Relaxed structures from a DFT study of these cases:
- an inhibitor layer of methanethiol (bound by MeSH → CH3S* + ½ H2) on bare Cu(111)
- a full inhibitor layer of methanethiol (bound by MeSH → CH3S* + ½ H2) on bare Cu(111)

They can include metastable forms and reference structures, such as a clean host or a free molecule. Learned potentials proposed many of the starting structures, and made any amorphous part.

A slab (C8Cu108H24S8), relaxed in r2SCAN+rVV10 with the first 54 atoms held:
148
Lattice="13.0813 0 0 -6.5407 11.3288 0 0 0 22.5" pbc="T T F"
Cu 2.907 0 6
Cu 7.267 0 6
Cu 11.628 0 6
Cu 0.727 1.259 6
Cu 5.087 1.259 6
Cu 9.448 1.259 6
Cu -1.454 2.518 6
Cu 2.907 2.518 6
Cu 7.267 2.518 6
Cu 0.727 3.776 6
Cu 5.087 3.776 6
Cu 9.448 3.776 6
Cu -1.454 5.035 6
Cu 2.907 5.035 6
Cu 7.267 5.035 6
Cu -3.634 6.294 6
Cu 0.727 6.294 6
Cu 5.087 6.294 6
Cu -1.454 7.553 6
Cu 2.907 7.553 6
Cu 7.267 7.553 6
Cu -3.634 8.811 6
Cu 0.727 8.811 6
Cu 5.087 8.811 6
Cu -5.814 10.07 6
Cu -1.453 10.07 6
Cu 2.907 10.07 6
Cu 1.454 0 8.056
Cu 5.814 0 8.056
Cu 10.174 0 8.056
Cu -0.727 1.259 8.056
Cu 3.634 1.259 8.056
Cu 7.994 1.259 8.056
Cu 1.454 2.518 8.056
Cu 5.814 2.518 8.056
Cu 10.174 2.518 8.056
Cu -0.727 3.776 8.056
Cu 3.634 3.776 8.056
Cu 7.994 3.776 8.056
Cu -2.907 5.035 8.056
Cu 1.454 5.035 8.056
Cu 5.814 5.035 8.056
Cu -0.727 6.294 8.056
Cu 3.634 6.294 8.056
Cu 7.994 6.294 8.056
Cu -2.907 7.553 8.056
Cu 1.454 7.553 8.056
Cu 5.814 7.553 8.056
Cu -5.087 8.811 8.056
Cu -0.727 8.811 8.056
Cu 3.634 8.811 8.056
Cu -2.907 10.07 8.056
Cu 1.454 10.07 8.056
Cu 5.814 10.07 8.056
Cu 13.069 0.007 10.127
Cu 2.168 1.241 10.14
Cu 6.529 1.249 10.113
Cu 10.89 1.247 10.108
Cu -0.001 2.515 10.086
Cu 4.35 2.503 10.084
Cu 8.725 2.5 10.082
Cu 2.16 3.744 10.121
Cu 6.548 3.757 10.113
Cu 10.883 3.787 10.124
Cu -0.014 5.013 10.123
Cu 4.358 5.016 10.084
Cu 8.699 5.021 10.107
Cu -2.175 6.299 10.084
Cu 2.162 6.279 10.065
Cu 6.542 6.278 10.083
Cu 4.359 7.539 10.09
Cu -0.018 7.557 10.119
Cu 8.695 7.559 10.116
Cu -2.198 8.794 10.145
Cu 2.16 8.809 10.115
Cu 6.524 8.793 10.126
Cu -4.36 10.071 10.088
Cu -0.013 10.061 10.093
Cu 4.364 10.054 10.084
Cu -2.192 11.313 10.135
Cu 2.187 11.306 10.103
Cu 7.318 0.014 12.097
Cu 11.619 2.529 12.084
Cu 5.112 3.812 12.097
Cu 2.902 5.044 12.09
Cu 0.769 6.292 12.104
Cu 5.069 6.274 12.114
Cu 9.437 6.298 12.067
Cu 2.893 7.5 12.096
Cu 7.245 10.062 12.095
Cu 2.857 0.002 12.197
Cu 11.607 0.035 12.164
Cu 0.672 1.244 12.191
Cu 5.114 1.242 12.161
Cu 9.449 1.219 12.155
Cu 2.901 2.517 12.157
Cu 7.301 2.514 12.152
Cu 0.706 3.812 12.209
Cu 9.423 3.826 12.162
Cu -1.492 5.012 12.171
Cu 7.243 5.027 12.188
Cu -1.471 7.544 12.206
Cu 7.214 7.563 12.198
Cu 5.048 8.746 12.161
Cu -3.698 8.764 12.176
Cu 0.762 8.783 12.206
Cu -1.469 10.047 12.151
Cu 2.937 10.023 12.154
S 4.35 2.481 13.897
S -0.06 10.086 13.908
S 8.884 2.507 13.959
S -1.282 6.219 14.042
S -3.742 10.005 14.041
S 4.518 10.08 13.963
S 0.694 2.505 14.062
S 6.87 6.281 14.056
H 4.726 5.384 14.818
H 4.741 7.174 14.844
H 11.664 1.624 14.904
H -1.402 3.41 14.902
H -3.336 7.169 14.946
H -5.816 10.922 14.924
H 9.701 5.385 14.956
C 5.316 6.271 15.049
H 7.256 9.135 14.955
H 6.976 1.567 15.127
C -0.818 2.512 15.102
C -2.76 6.263 15.135
C -5.225 10.029 15.123
H 2.599 11.067 15.08
H 6.947 3.355 15.151
H 2.583 9.287 15.198
C 7.573 2.469 15.251
C 3.205 10.179 15.251
H 4.486 0.578 15.383
H 0.039 8.202 15.435
C 4.035 1.567 15.456
C -0.376 9.207 15.491
H 2.956 1.486 15.58
H -1.456 9.161 15.631
H -0.483 2.514 16.14
H 5.619 6.254 16.097
H 8.082 2.465 16.215
H -2.397 6.259 16.164
H -4.86 10.045 16.15
H 3.711 10.237 16.214
H 4.475 2.143 16.268
H 0.093 9.784 16.287
